Relaxed structures from a DFT study of Ti on Si's site at the Si core of the basal 90° Shockley partial in SiC (P63mc)

They can include metastable forms and reference structures, such as a clean host or a free molecule. Learned potentials proposed many of the starting structures, and made any amorphous part.

The defect in the dipole's cell (C448Si447Ti, charge +2), relaxed in r2SCAN:
896
Lattice="19.5304 -20.1947 -1.4829 17.7455 20.1947 1.5496 0 0 12.3107" pbc="T T T"
C 7.009 -2.978 -0.084
Si 5.331 -2.253 -0.101
C 19.096 -17.969 -0.024
Si 20.901 -17.344 -0.028
C 20.981 -15.451 -0.006
C 15.685 -15.418 -0.001
Si 17.467 -14.795 0.001
Si 22.777 -14.828 -0.001
C 17.498 -12.905 0.018
C 22.814 -12.923 0.023
Si 15.739 -12.268 0.02
Si 21.042 -12.287 0.022
Si 26.389 -12.321 0.045
C 10.429 -10.412 0.026
C 15.736 -10.393 0.036
C 21.052 -10.392 0.039
C 26.398 -10.401 0.05
Si 13.964 -9.772 0.036
Si 19.273 -9.758 0.041
Si 24.618 -9.756 0.047
C 8.648 -7.949 0.005
Si 10.42 -7.352 0.038
C 31.803 -5.31 0.034
Si 6.934 -4.85 -0.032
Si 28.167 -4.607 0.036
C 33.708 -2.801 0.007
C 28.144 -2.617 0.011
Si 31.935 -2.158 -0.002
C 13.942 -7.896 0.052
C 19.251 -7.862 0.058
C 24.613 -7.837 0.059
C 29.971 -7.83 0.051
Si 15.697 -7.254 0.059
Si 21.022 -7.232 0.061
Si 26.395 -7.194 0.06
C 10.412 -5.505 0.061
C 15.646 -5.372 0.082
C 20.97 -5.338 0.079
C 26.376 -5.267 0.069
Si 12.139 -4.815 0.083
Si 17.393 -4.725 0.084
Si 22.738 -4.698 0.083
C 12.084 -2.931 0.129
C 17.281 -2.833 0.105
C 22.63 -2.798 0.108
Si 15.483 -2.217 0.118
Si 20.795 -2.187 0.105
Si 26.193 -2.138 0.081
C 15.261 -0.332 0.145
C 20.589 -0.301 0.124
C 25.713 -0.283 0.112
Si 18.773 0.325 0.119
Si 23.981 0.383 0.137
Si 10.32 -2.405 0.155
Si 13.43 0.28 0.194
C 9.897 -0.573 0.452
C 8.309 -0.558 1.101
C 4.433 -2.874 1.45
Si 7.889 -2.39 1.442
C 2.925 -0.318 1.418
C 29.336 -0.183 1.447
Si 4.758 0.292 1.369
C 4.936 2.183 1.433
Si 6.779 2.766 1.439
Si 18.249 -17.328 1.519
C 23.656 -15.473 1.533
C 18.327 -15.439 1.536
Si 14.84 -14.765 1.543
Si 20.113 -14.81 1.537
Si 7.766 -7.346 1.538
C 7.779 -5.492 1.521
C 30.964 -2.738 1.547
Si 2.71 -2.213 1.455
Si 34.659 -2.186 1.537
Si 29.152 -2.113 1.543
C 34.858 -0.289 1.508
Si 36.678 0.336 1.512
Ti 26.886 0.445 1.505
Si 31.405 0.439 1.501
C 31.566 2.298 1.53
Si 33.368 2.897 1.534
Si 28.178 3.033 1.532
C 6.82 4.674 1.494
Si 10.43 10.429 1.543
C 15.798 12.311 1.533
C 21.099 12.284 1.534
Si 17.584 12.932 1.53
Si 22.871 12.889 1.535
Si 12.239 12.97 1.531
C 17.64 14.827 1.51
C 22.907 14.765 1.512
Si 14.091 15.486 1.51
Si 19.433 15.453 1.504
C 19.547 17.351 1.474
Si 17.805 17.996 1.479
C 14.856 -12.889 1.557
C 20.151 -12.912 1.558
C 25.488 -12.948 1.576
Si 13.093 -12.261 1.559
Si 18.385 -12.278 1.56
Si 23.713 -12.299 1.567
C 13.088 -10.401 1.571
C 18.389 -10.392 1.576
C 23.724 -10.392 1.582
Si 11.314 -9.799 1.568
Si 16.615 -9.76 1.578
Si 21.942 -9.757 1.582
Si 27.291 -9.758 1.592
C 11.302 -7.941 1.577
C 16.589 -7.872 1.595
C 21.928 -7.851 1.597
C 27.294 -7.827 1.596
Si 13.054 -7.292 1.592
Si 18.352 -7.241 1.6
Si 23.706 -7.217 1.601
Si 29.078 -7.189 1.588
C 13.02 -5.421 1.618
C 18.297 -5.353 1.619
C 23.668 -5.312 1.617
C 29.087 -5.248 1.578
Si 9.541 -4.914 1.602
Si 14.753 -4.749 1.625
Si 20.054 -4.714 1.621
Si 25.446 -4.661 1.623
Si 30.912 -4.667 1.57
C 19.94 -2.82 1.641
Si 18.127 -2.201 1.645
C 10.512 2.085 1.647
C 15.944 2.203 1.644
C 21.262 2.23 1.631
C 26.449 2.381 1.587
Si 12.306 2.768 1.644
Si 17.704 2.839 1.631
Si 22.991 2.887 1.625
C 12.239 4.671 1.601
C 17.619 4.727 1.604
C 22.928 4.763 1.599
C 28.184 4.867 1.556
Si 8.627 5.283 1.56
Si 14.022 5.33 1.599
Si 19.38 5.367 1.599
Si 24.668 5.431 1.59
Si 29.954 5.464 1.551
C 8.636 7.216 1.554
C 13.993 7.239 1.576
C 19.342 7.259 1.578
C 24.648 7.298 1.576
C 29.955 7.324 1.567
Si 12.205 7.86 1.568
Si 17.559 7.88 1.575
Si 22.87 7.897 1.575
Si 28.181 7.931 1.568
C 12.207 9.776 1.55
C 17.551 9.772 1.556
C 22.858 9.766 1.56
Si 15.776 10.407 1.551
Si 21.089 10.399 1.554
Si 26.397 10.386 1.565
C 9.557 -3.085 1.666
C 14.653 -2.857 1.655
C 25.371 -2.747 1.656
Si 12.868 -2.258 1.678
Si 23.496 -2.162 1.651
C 17.929 -0.315 1.659
C 23.255 -0.277 1.697
Si 16.11 0.31 1.675
Si 21.429 0.342 1.669
C 12.58 -0.376 1.76
Si 10.706 0.186 1.891
Si 7.492 0.207 2.748
C 5.616 -0.36 2.879
Si 20.903 -17.344 3.05
Si 6.933 -4.85 3.045
C 7.009 -2.978 2.994
Si 5.331 -2.253 2.976
C 32.213 -0.258 3.018
Si 2.07 0.322 2.966
Si 34.04 0.357 3.045
C 7.685 2.104 2.968
C 2.237 2.213 2.988
Si 4.056 2.825 2.98
Si 5.931 5.329 3.035
C 14.969 14.845 3.05
C 20.286 14.809 3.047
Si 22.069 15.424 3.042
Si 16.775 15.465 3.045
C 16.882 17.366 3.022
C 19.1 -17.969 3.054
C 20.983 -15.451 3.072
C 15.691 -15.419 3.077
Si 17.469 -14.794 3.079
Si 22.778 -14.828 3.076
C 17.5 -12.904 3.095
C 22.814 -12.923 3.101
Si 15.74 -12.268 3.099
Si 21.043 -12.286 3.1
Si 26.389 -12.321 3.123
C 10.429 -10.41 3.103
C 15.737 -10.392 3.113
C 21.052 -10.391 3.117
C 26.399 -10.401 3.128
Si 13.964 -9.772 3.114
Si 19.273 -9.758 3.119
Si 24.618 -9.755 3.124
C 8.648 -7.948 3.083
C 13.942 -7.896 3.129
C 19.251 -7.862 3.135
C 24.615 -7.836 3.137
C 29.972 -7.831 3.129
Si 10.42 -7.351 3.116
Si 15.697 -7.254 3.137
Si 21.023 -7.232 3.139
Si 26.397 -7.194 3.139
C 10.412 -5.505 3.139
C 31.807 -5.315 3.107
Si 28.184 -4.617 3.126
C 33.722 -2.807 3.081
C 28.19 -2.653 3.111
Si 31.958 -2.159 3.077
Si 29.041 0.589 3.074
C 34.2 2.244 3.067
C 28.997 2.397 3.091
Si 9.546 2.691 3.138
Si 30.787 2.973 3.088
C 9.529 4.625 3.117
C 14.939 4.71 3.143
C 20.282 4.738 3.14
C 25.562 4.817 3.126
C 30.809 4.826 3.092
Si 11.322 5.294 3.131
Si 16.711 5.354 3.138
Si 22.033 5.385 3.136
Si 27.303 5.476 3.103
C 11.311 7.218 3.109
C 16.673 7.252 3.116
C 21.999 7.268 3.116
C 27.299 7.329 3.105
Si 9.531 7.859 3.094
Si 14.885 7.871 3.112
Si 20.22 7.886 3.114
Si 25.521 7.918 3.111
C 9.537 9.784 3.082
C 14.882 9.773 3.093
C 20.208 9.768 3.096
C 25.512 9.775 3.105
Si 13.105 10.413 3.087
Si 18.438 10.404 3.091
Si 23.738 10.389 3.097
C 13.125 12.329 3.071
C 18.457 12.301 3.071
C 23.739 12.261 3.079
Si 14.919 12.943 3.068
Si 20.234 12.919 3.069
C 15.646 -5.372 3.159
C 20.971 -5.339 3.156
C 26.386 -5.268 3.15
Si 12.139 -4.815 3.161
Si 17.393 -4.726 3.162
Si 22.739 -4.697 3.16
C 12.084 -2.931 3.207
C 17.281 -2.834 3.182
C 22.632 -2.8 3.181
Si 10.319 -2.405 3.233
Si 15.482 -2.217 3.196
Si 20.798 -2.19 3.18
Si 26.296 -2.102 3.191
C 15.26 -0.333 3.223
C 20.596 -0.305 3.196
Si 18.778 0.324 3.194
Si 24.151 0.401 3.199
C 13.249 2.171 3.195
C 18.615 2.216 3.172
C 23.896 2.267 3.162
Si 15.022 2.818 3.177
Si 20.363 2.855 3.165
Si 25.597 2.952 3.159
C 26.138 -0.204 3.316
Si 13.43 0.28 3.271
C 9.896 -0.573 3.53
C 8.308 -0.558 4.179
Si 4.757 0.293 4.447
C 4.432 -2.874 4.527
Si 7.889 -2.39 4.519
Si 2.709 -2.213 4.533
C 2.924 -0.318 4.496
C 29.686 -0.226 4.523
C 4.936 2.183 4.51
Si 6.778 2.766 4.517
C 17.996 19.892 4.531
Si 18.252 -17.328 4.598
C 23.656 -15.472 4.611
C 18.329 -15.439 4.614
Si 14.84 -14.765 4.62
Si 20.114 -14.81 4.615
C 14.859 -12.888 4.634
C 20.151 -12.912 4.635
Si 13.095 -12.26 4.637
Si 18.386 -12.278 4.638
Si 23.713 -12.299 4.645
C 13.089 -10.4 4.649
Si 11.314 -9.799 4.646
Si 7.766 -7.346 4.615
C 7.778 -5.492 4.599
C 31.006 -2.77 4.63
Si 34.667 -2.188 4.617
Si 29.224 -2.098 4.62
C 34.87 -0.29 4.587
Si 36.683 0.335 4.591
Si 31.471 0.394 4.584
C 31.593 2.28 4.609
Si 33.375 2.894 4.614
C 6.82 4.674 4.572
C 28.183 4.879 4.635
Si 8.627 5.283 4.638
Si 29.951 5.468 4.638
C 8.636 7.216 4.632
C 29.956 7.328 4.645
Si 12.205 7.86 4.646
Si 28.181 7.932 4.646
C 12.207 9.776 4.628
C 17.551 9.772 4.633
C 22.858 9.767 4.638
Si 10.43 10.429 4.621
Si 15.776 10.407 4.628
Si 21.089 10.399 4.632
Si 26.397 10.386 4.643
C 15.798 12.311 4.609
C 21.099 12.285 4.612
Si 17.584 12.932 4.607
Si 22.871 12.89 4.613
Si 12.24 12.968 4.607
C 17.64 14.826 4.587
C 22.906 14.765 4.59
Si 14.096 15.482 4.587
Si 19.433 15.452 4.581
C 19.547 17.351 4.551
Si 17.806 17.996 4.555
C 25.488 -12.948 4.654
C 18.389 -10.392 4.654
C 23.725 -10.392 4.659
Si 16.615 -9.76 4.656
Si 21.943 -9.756 4.659
Si 27.291 -9.757 4.67
C 11.302 -7.941 4.655
C 16.589 -7.872 4.673
C 21.929 -7.851 4.675
C 27.296 -7.826 4.675
Si 13.054 -7.292 4.67
Si 18.353 -7.241 4.677
Si 23.707 -7.215 4.678
Si 29.081 -7.189 4.671
C 13.019 -5.421 4.695
C 18.297 -5.353 4.696
C 23.671 -5.31 4.692
C 29.097 -5.252 4.663
Si 9.541 -4.914 4.679
Si 14.752 -4.749 4.703
Si 20.055 -4.715 4.698
Si 25.449 -4.654 4.694
Si 30.929 -4.678 4.652
C 9.556 -3.085 4.744
C 14.653 -2.857 4.732
C 19.94 -2.821 4.715
C 25.374 -2.742 4.714
Si 18.128 -2.202 4.721
Si 23.51 -2.161 4.713
C 17.931 -0.316 4.732
C 23.308 -0.274 4.73
Si 21.457 0.343 4.718
C 10.512 2.085 4.725
C 15.945 2.202 4.72
C 21.268 2.229 4.702
C 26.444 2.386 4.717
Si 12.306 2.768 4.721
Si 17.705 2.839 4.706
Si 23 2.88 4.703
Si 28.162 3.046 4.658
C 12.239 4.671 4.679
C 17.619 4.727 4.68
C 22.931 4.759 4.675
Si 14.022 5.33 4.676
Si 19.381 5.367 4.675
Si 24.669 5.432 4.664
C 13.993 7.239 4.653
C 19.342 7.258 4.655
C 24.648 7.299 4.65
Si 17.559 7.88 4.652
Si 22.87 7.897 4.651
Si 12.868 -2.258 4.755
C 12.579 -0.376 4.837
Si 16.111 0.31 4.751
Si 10.706 0.186 4.968
Si 26.682 0.549 4.972
Si 7.491 0.207 5.826
C 5.615 -0.36 5.957
Si 2.07 0.322 6.045
Si 28.849 0.562 5.983
C 7.685 2.104 6.046
C 19.101 -17.969 6.134
Si 20.903 -17.344 6.129
Si 6.933 -4.85 6.123
C 7.008 -2.978 6.072
Si 5.33 -2.253 6.054
C 32.26 -0.27 6.112
Si 34.054 0.352 6.133
C 2.237 2.213 6.067
C 34.209 2.241 6.146
Si 4.056 2.825 6.058
Si 5.931 5.329 6.112
C 13.125 12.328 6.149
C 18.456 12.301 6.149
Si 14.919 12.942 6.145
Si 20.233 12.92 6.147
C 14.972 14.842 6.127
C 20.286 14.809 6.125
Si 22.068 15.424 6.12
Si 16.777 15.464 6.123
C 16.888 17.364 6.099
C 20.983 -15.451 6.15
C 15.691 -15.421 6.153
Si 17.468 -14.796 6.156
Si 22.777 -14.828 6.154
C 17.5 -12.905 6.173
C 22.814 -12.923 6.178
Si 15.74 -12.268 6.176
Si 21.043 -12.286 6.178
Si 26.389 -12.321 6.2
C 10.429 -10.41 6.182
C 15.737 -10.392 6.191
C 21.052 -10.391 6.194
C 26.399 -10.401 6.205
Si 13.964 -9.771 6.191
Si 19.273 -9.758 6.196
Si 24.619 -9.754 6.202
C 8.648 -7.948 6.16
C 13.942 -7.896 6.207
C 19.251 -7.862 6.213
C 24.616 -7.834 6.214
C 29.974 -7.833 6.209
Si 10.42 -7.351 6.193
Si 15.697 -7.254 6.215
Si 21.023 -7.231 6.216
Si 26.398 -7.189 6.215
C 10.412 -5.505 6.217
C 15.646 -5.372 6.237
C 20.972 -5.337 6.232
C 26.385 -5.261 6.225
C 31.813 -5.322 6.191
Si 12.139 -4.815 6.238
Si 17.393 -4.726 6.239
Si 22.74 -4.695 6.234
Si 28.18 -4.595 6.197
C 22.635 -2.795 6.249
C 33.736 -2.815 6.163
C 28.176 -2.608 6.172
Si 31.977 -2.163 6.159
C 18.616 2.216 6.246
C 23.875 2.26 6.25
C 29.026 2.407 6.154
Si 9.546 2.691 6.216
Si 20.364 2.852 6.239
Si 25.567 2.982 6.242
Si 30.78 2.961 6.156
C 9.529 4.625 6.195
C 14.939 4.71 6.221
C 20.282 4.737 6.216
C 25.549 4.837 6.208
C 30.818 4.826 6.166
Si 11.322 5.294 6.208
Si 16.711 5.354 6.215
Si 22.033 5.385 6.211
Si 27.299 5.482 6.18
C 11.312 7.218 6.186
C 16.673 7.252 6.194
C 22 7.268 6.193
C 27.296 7.335 6.183
Si 9.531 7.859 6.171
Si 14.886 7.871 6.189
Si 20.22 7.886 6.191
Si 25.519 7.92 6.188
C 9.537 9.784 6.16
C 14.883 9.773 6.17
C 20.208 9.768 6.174
C 25.511 9.776 6.182
Si 13.105 10.412 6.164
Si 18.438 10.404 6.169
Si 23.737 10.39 6.174
C 23.738 12.261 6.157
C 12.084 -2.931 6.285
C 17.28 -2.834 6.258
Si 10.32 -2.405 6.311
Si 15.482 -2.217 6.272
Si 20.801 -2.188 6.251
Si 26.231 -2.084 6.269
C 15.26 -0.333 6.298
C 20.61 -0.302 6.257
Si 13.43 0.279 6.348
Si 18.784 0.325 6.262
Si 24.067 0.372 6.316
C 13.249 2.171 6.272
Si 15.022 2.818 6.254
C 25.855 -0.227 6.426
C 9.897 -0.573 6.607
C 8.309 -0.558 7.256
C 29.641 -0.203 7.519
Si 4.756 0.293 7.525
C 4.432 -2.874 7.606
Si 7.889 -2.39 7.597
Si 2.709 -2.213 7.612
C 2.922 -0.318 7.576
Si 31.422 0.389 7.625
C 4.935 2.183 7.589
Si 6.778 2.766 7.595
C 6.82 4.674 7.65
C 19.548 17.35 7.63
Si 17.807 17.995 7.635
C 17.996 19.892 7.614
Si 18.247 -17.329 7.675
C 23.655 -15.473 7.689
C 18.327 -15.44 7.691
Si 14.837 -14.767 7.693
Si 20.112 -14.811 7.692
C 14.857 -12.889 7.711
C 20.151 -12.913 7.713
C 25.487 -12.948 7.732
Si 13.094 -12.262 7.712
Si 18.385 -12.279 7.715
Si 23.713 -12.299 7.722
C 13.089 -10.4 7.727
C 18.389 -10.392 7.731
C 23.724 -10.392 7.737
Si 11.314 -9.799 7.723
Si 16.615 -9.759 7.733
Si 21.942 -9.757 7.737
Si 27.291 -9.757 7.747
C 11.302 -7.941 7.733
Si 7.766 -7.346 7.693
Si 13.054 -7.292 7.748
Si 29.079 -7.185 7.745
C 7.778 -5.492 7.677
C 29.092 -5.244 7.735
Si 30.924 -4.671 7.726
C 30.997 -2.765 7.702
Si 34.668 -2.188 7.698
Si 29.213 -2.066 7.677
C 34.872 -0.291 7.678
Si 36.682 0.335 7.676
C 31.593 2.276 7.679
Si 33.369 2.89 7.686
Si 28.167 3.04 7.697
C 28.181 4.879 7.706
Si 8.627 5.283 7.716
Si 24.661 5.441 7.743
Si 29.952 5.465 7.707
C 8.636 7.216 7.71
C 13.994 7.239 7.731
C 19.342 7.259 7.732
C 24.645 7.305 7.73
C 29.956 7.327 7.721
Si 12.206 7.86 7.723
Si 17.559 7.88 7.729
Si 22.868 7.9 7.729
Si 28.181 7.933 7.723
C 12.208 9.776 7.706
C 17.551 9.772 7.711
C 22.856 9.769 7.715
Si 10.431 10.428 7.699
Si 15.776 10.406 7.706
Si 21.088 10.4 7.71
Si 26.397 10.387 7.72
C 15.798 12.311 7.688
C 21.098 12.285 7.69
Si 17.584 12.931 7.685
Si 22.87 12.89 7.69
Si 12.243 12.965 7.688
C 17.64 14.826 7.665
C 22.906 14.766 7.668
Si 14.101 15.478 7.667
Si 19.433 15.452 7.659
C 16.589 -7.872 7.751
C 21.928 -7.852 7.752
C 27.296 -7.826 7.751
Si 18.352 -7.241 7.755
Si 23.705 -7.216 7.755
C 13.02 -5.421 7.773
C 18.297 -5.353 7.773
C 23.665 -5.313 7.769
Si 9.541 -4.914 7.757
Si 14.753 -4.749 7.78
Si 20.054 -4.714 7.774
Si 25.442 -4.659 7.771
C 9.556 -3.085 7.821
C 14.654 -2.857 7.81
C 19.94 -2.819 7.788
C 25.353 -2.756 7.796
Si 12.868 -2.258 7.833
Si 18.128 -2.2 7.795
Si 23.487 -2.164 7.797
C 17.931 -0.315 7.803
C 23.228 -0.282 7.835
Si 16.111 0.31 7.825
Si 21.42 0.34 7.81
C 10.512 2.085 7.802
C 15.944 2.203 7.796
C 21.254 2.23 7.784
C 26.434 2.397 7.776
Si 12.306 2.768 7.799
Si 17.704 2.838 7.783
Si 22.984 2.882 7.779
C 12.239 4.671 7.756
C 17.619 4.726 7.757
C 22.924 4.762 7.754
Si 14.023 5.33 7.754
Si 19.38 5.367 7.751
C 12.581 -0.376 7.915
Si 10.706 0.186 8.046
Si 26.626 0.553 7.987
Si 7.492 0.207 8.903
C 5.616 -0.36 9.035
Si 28.81 0.561 8.969
C 7.009 -2.978 9.149
Si 5.331 -2.253 9.132
Si 2.068 0.322 9.126
C 7.685 2.104 9.124
C 2.236 2.213 9.146
Si 4.055 2.825 9.136
C 19.094 -17.969 9.213
Si 20.9 -17.345 9.207
C 20.981 -15.452 9.228
C 15.687 -15.421 9.23
Si 17.465 -14.796 9.232
Si 22.777 -14.828 9.232
C 8.648 -7.949 9.238
Si 6.933 -4.85 9.201
C 33.723 -2.81 9.241
C 28.161 -2.613 9.24
Si 31.958 -2.158 9.231
C 32.209 -0.263 9.187
Si 34.024 0.354 9.21
C 34.201 2.241 9.224
C 29.011 2.398 9.21
Si 30.771 2.956 9.214
C 30.813 4.822 9.239
Si 5.931 5.329 9.19
Si 9.531 7.859 9.249
C 9.537 9.784 9.238
C 14.883 9.772 9.248
Si 13.106 10.412 9.243
Si 18.437 10.405 9.247
C 13.126 12.327 9.229
C 18.456 12.301 9.227
C 23.738 12.262 9.234
Si 14.92 12.941 9.225
Si 20.233 12.92 9.225
C 14.973 14.841 9.209
C 20.286 14.809 9.203
Si 22.068 15.424 9.198
Si 16.777 15.464 9.202
C 16.889 17.364 9.18
C 17.499 -12.906 9.25
C 22.813 -12.923 9.256
Si 15.739 -12.268 9.252
Si 21.042 -12.287 9.255
Si 26.389 -12.321 9.278
C 10.429 -10.412 9.26
C 15.737 -10.392 9.268
C 21.051 -10.392 9.272
C 26.398 -10.401 9.283
Si 13.964 -9.772 9.269
Si 19.273 -9.759 9.274
Si 24.618 -9.755 9.279
C 13.942 -7.896 9.285
C 19.25 -7.863 9.291
C 24.614 -7.836 9.291
C 29.972 -7.83 9.285
Si 10.42 -7.351 9.271
Si 15.697 -7.254 9.292
Si 21.021 -7.233 9.293
Si 26.397 -7.193 9.292
C 10.412 -5.505 9.294
C 15.646 -5.372 9.315
C 20.968 -5.34 9.31
C 26.381 -5.269 9.3
C 31.807 -5.317 9.269
Si 12.139 -4.815 9.316
Si 17.394 -4.725 9.316
Si 22.734 -4.7 9.312
Si 28.174 -4.596 9.268
C 17.283 -2.832 9.336
C 22.618 -2.803 9.33
Si 15.484 -2.217 9.35
Si 20.788 -2.188 9.331
Si 26.222 -2.102 9.332
C 20.572 -0.304 9.341
Si 18.767 0.324 9.343
C 18.608 2.216 9.325
C 23.869 2.262 9.325
Si 9.546 2.691 9.294
Si 15.023 2.818 9.332
Si 20.354 2.855 9.318
Si 25.563 2.983 9.298
C 9.529 4.625 9.273
C 14.939 4.71 9.298
C 20.278 4.739 9.295
C 25.548 4.837 9.284
Si 11.322 5.294 9.286
Si 16.712 5.353 9.293
Si 22.028 5.388 9.288
Si 27.299 5.479 9.251
C 11.312 7.218 9.264
C 16.674 7.252 9.271
C 21.998 7.27 9.271
C 27.296 7.332 9.261
Si 14.886 7.871 9.267
Si 20.219 7.887 9.269
Si 25.519 7.921 9.266
C 20.207 9.769 9.251
C 25.511 9.777 9.26
Si 23.736 10.391 9.252
C 12.084 -2.931 9.362
Si 10.32 -2.405 9.388
C 15.263 -0.332 9.376
Si 13.431 0.28 9.426
Si 24.024 0.373 9.388
C 13.25 2.171 9.35
C 25.842 -0.236 9.465
C 9.897 -0.573 9.685
C 8.309 -0.558 10.334
C 29.525 -0.192 10.59
Si 4.758 0.292 10.602
C 4.433 -2.874 10.683
Si 7.889 -2.39 10.675
Si 2.71 -2.213 10.689
C 2.925 -0.318 10.653
Si 31.37 0.405 10.692
C 4.936 2.183 10.666
Si 6.779 2.766 10.672
C 6.82 4.674 10.727
C 17.64 14.826 10.745
C 22.906 14.765 10.745
Si 14.096 15.482 10.744
Si 19.433 15.453 10.738
C 19.547 17.351 10.709
Si 17.805 17.995 10.714
C 17.993 19.892 10.697
Si 18.243 -17.329 10.753
C 23.655 -15.473 10.767
C 18.323 -15.44 10.769
Si 14.839 -14.763 10.77
Si 20.111 -14.811 10.77
C 14.858 -12.888 10.789
C 20.15 -12.913 10.791
C 25.487 -12.948 10.809
Si 13.094 -12.263 10.79
Si 18.385 -12.279 10.792
Si 23.712 -12.299 10.8
C 13.088 -10.402 10.804
C 18.388 -10.392 10.809
C 23.724 -10.393 10.814
Si 11.314 -9.8 10.801
Si 16.615 -9.76 10.811
Si 21.941 -9.758 10.815
Si 27.291 -9.757 10.825
C 11.302 -7.941 10.81
C 16.589 -7.872 10.829
C 21.926 -7.854 10.83
C 27.294 -7.826 10.83
Si 7.766 -7.346 10.771
Si 13.054 -7.292 10.825
Si 18.352 -7.241 10.833
Si 23.702 -7.22 10.833
Si 29.077 -7.186 10.822
C 7.779 -5.492 10.754
C 23.66 -5.319 10.847
C 29.086 -5.243 10.811
Si 9.541 -4.914 10.835
Si 25.436 -4.674 10.842
Si 30.915 -4.667 10.802
C 30.973 -2.754 10.778
Si 34.656 -2.186 10.775
Si 29.178 -2.076 10.751
C 34.845 -0.289 10.757
Si 36.672 0.336 10.754
C 31.578 2.281 10.752
C 26.435 2.381 10.839
Si 33.362 2.89 10.759
Si 28.172 3.034 10.755
C 12.239 4.671 10.834
C 17.618 4.727 10.837
C 22.922 4.766 10.83
C 28.179 4.87 10.782
Si 8.627 5.283 10.793
Si 14.023 5.33 10.832
Si 19.38 5.367 10.831
Si 24.659 5.441 10.818
Si 29.951 5.463 10.779
C 8.636 7.216 10.787
C 13.994 7.239 10.809
C 19.342 7.259 10.811
C 24.645 7.304 10.808
C 29.954 7.325 10.798
Si 12.205 7.86 10.801
Si 17.559 7.88 10.808
Si 22.868 7.9 10.807
Si 28.181 7.931 10.8
C 12.207 9.776 10.784
C 17.551 9.772 10.789
C 22.857 9.769 10.793
Si 10.43 10.43 10.776
Si 15.776 10.407 10.784
Si 21.088 10.4 10.787
Si 26.397 10.386 10.799
C 15.798 12.311 10.767
C 21.099 12.285 10.768
Si 17.584 12.932 10.764
Si 22.87 12.89 10.768
Si 12.241 12.968 10.765
C 13.02 -5.421 10.851
C 18.297 -5.353 10.852
Si 14.753 -4.749 10.858
Si 20.054 -4.714 10.854
C 9.557 -3.085 10.899
C 14.654 -2.857 10.888
C 19.94 -2.819 10.873
C 25.336 -2.774 10.856
Si 12.869 -2.258 10.91
Si 18.127 -2.2 10.877
Si 23.47 -2.164 10.871
C 17.928 -0.314 10.89
C 23.187 -0.281 10.903
Si 16.11 0.31 10.907
Si 21.396 0.34 10.882
C 10.512 2.085 10.88
C 15.943 2.203 10.876
C 21.248 2.231 10.86
Si 12.307 2.768 10.877
Si 17.703 2.839 10.863
Si 22.977 2.888 10.853
C 12.581 -0.376 10.992
Si 26.51 0.55 11.023
Si 10.707 0.186 11.123
Si 7.492 0.207 11.981
C 5.617 -0.36 12.112
Si 28.823 0.597 12.093
Si 2.07 0.321 12.2
C 7.685 2.104 12.201
C 2.236 2.212 12.222
Si 4.056 2.825 12.213
C 32.139 -0.256 12.27
Si 34.008 0.36 12.29
C 34.188 2.243 12.302
C 29.022 2.415 12.288
Si 30.779 2.972 12.288
C 30.814 4.829 12.318
Si 5.931 5.329 12.268
Si 27.301 5.473 12.329
C 11.312 7.218 12.342
C 16.673 7.252 12.349
C 21.999 7.269 12.35
C 27.298 7.326 12.339
Si 9.531 7.859 12.327
Si 14.885 7.871 12.345
Si 20.22 7.886 12.347
Si 25.52 7.918 12.345
C 9.537 9.784 12.315
C 14.882 9.773 12.326
C 20.208 9.769 12.329
C 25.512 9.774 12.338
Si 13.105 10.413 12.321
Si 18.438 10.405 12.324
Si 23.737 10.389 12.33
C 13.124 12.33 12.307
C 18.456 12.301 12.305
C 23.739 12.261 12.312
Si 14.919 12.943 12.303
Si 20.234 12.92 12.303
C 14.969 14.845 12.287
C 20.286 14.809 12.281
Si 22.069 15.424 12.276
Si 16.775 15.466 12.28
C 16.881 17.367 12.258
C 13.249 2.171 12.428
C 18.611 2.216 12.406
C 23.866 2.268 12.394
Si 9.546 2.691 12.371
Si 15.022 2.818 12.411
Si 20.358 2.854 12.399
Si 25.564 2.979 12.376
C 9.529 4.625 12.35
C 14.939 4.71 12.377
C 20.28 4.738 12.375
C 25.549 4.831 12.355
Si 11.322 5.294 12.364
Si 16.711 5.354 12.371
Si 22.03 5.387 12.368
C 17.995 19.892 13.768
